La3GeTe2 (P-3m1)

This crystal was modelled from Y3GeTe2 (P-3m1; itself a constructed crystal) by replacing Y by La.

Method
Our DFT code relaxed the cell in r2SCAN, with our DFT code's soft PAW datasets, plane waves to 500 eV, Gaussian smearing of 0.1 eV. A copy was also relaxed with PBEsol (our DFT code).

Computing times, on virtual CPUs of a shared AMD EPYC server
Method | k-points | One run
r2SCAN (our DFT code) | 9×9×3 | 41 s on 1 CPU
PBEsol (our DFT code) | 9×9×3 | 29 s on 1 CPU
r2SCAN+SOC (our DFT code) | 9×9×3 | 55 s on 2 CPUs
rMS-RPBEl (VASP) | 9×9×3 | not given
HSE06 (our DFT code) | 7×7×3 | 46 s on 4 CPUs
HISS+SOC (our DFT code) | 7×7×3 | 2.6 min on 12 CPUs
One run is the wall time to compute the 6-atom cell from scratch, at fixed geometry with those k-points, plus any analysis of its bands, orbitals and charges, which differs between methods.

The plasma energy is the unscreened one, from the bands' slopes on the Fermi surface, which was sampled on a fine grid of its own, and not on the k-mesh. It is not the plasmon's energy, which is shifted by transitions between bands. Among metals that have been measured, Drude fits to optical data mostly come within 10% of such values for simple and noble metals. They are up to about 40% lower for transition metals and their compounds, and lower still for strongly correlated ones. The mean over directions is a root mean square. The resistivity is only the part that phonons cause in a perfect, ordered crystal, by the Boltzmann equation with harmonic phonons and no thermal expansion. In tests, half of 74 compounds measured 1.1 to 2 times r2SCAN's value, or 1.2 to 2.1 times PBEsol's, in part from their defects. A quarter measured more, carbides often several times as much, and a few about a third less than was computed. The mean over directions is the inverse of the mean conductivity, and is near a polycrystal's value.

Structure
The crystal is trigonal (P-3m1). Its primitive cell in extended XYZ format, in Å:
6
Lattice="4.5301 0 0 -2.265 3.9232 0 0 0 11.2869" pbc="T T T"
Ge 0 0 5.643
La 0 0 0
La 0 2.615 4.01
La 2.265 1.308 7.277
Te 0 2.615 9.369
Te 2.265 1.308 1.918

Stability
At 0 K, r2SCAN finds no imaginary vibration in a supercell of 192 atoms.

Properties
Formation energy (eV/atom): r2SCAN gives −1.625, PBEsol gives −1.384
Volume per atom (Å³): r2SCAN gives 33.43, PBEsol gives 31.78
Resistivity from phonons at 300 K (mean over directions), in μΩ cm: r2SCAN gives 36.3, PBEsol gives 32.2
Drude plasma energy (mean over directions), in eV: r2SCAN gives 3.31, PBEsol gives 3.24

It has no band gap in r2SCAN. It has none in HSE06 or HISS+SOC either.